Relaxed structures: Ti2Ni7

In Ti2Ni7, every Ni atom was replaced by Fe, Cu or Pd. Each began in the structure of Ti2Ni7, and the atoms and the lattice relaxed within its symmetry.

Ti2Ni7 (C2/m), relaxed in PBEsol (VASP):
{"group": "C2/m", "cell": {"a": 4.473, "b": 7.952, "c": 6.066, "beta": 106.68}, "sites": [["Ni", "2a", 0, 0, 0], ["Ni", "4e", 0.25, 0.25, 0], ["Ni", "8j", 0.1377, 0.1595, 0.3488], ["Ti", "4i", 0.11, 0.5, 0.2709]]}

Ti2Fe7 (Fmmm), spin-polarized, relaxed in PBEsol (VASP):
{"group": "Fmmm", "cell": {"a": 4.48, "b": 8.158, "c": 11.565}, "sites": [["Fe", "4a", 0, 0, 0], ["Fe", "8e", 0.25, 0.25, 0], ["Fe", "16m", 0, 0.1628, 0.1737], ["Ti", "8i", 0, 0, 0.3658]]}

Ti2Pd7 (C2/m), held on the lattice of Ti2Ni7, relaxed in PBEsol (VASP):
{"group": "C2/m", "cell": {"a": 4.473, "b": 7.952, "c": 6.066, "beta": 106.68}, "sites": [["Pd", "2a", 0, 0, 0], ["Pd", "4e", 0.25, 0.25, 0], ["Pd", "8j", 0.1617, 0.1511, 0.3604], ["Ti", "4i", 0.1115, 0.5, 0.256]]}
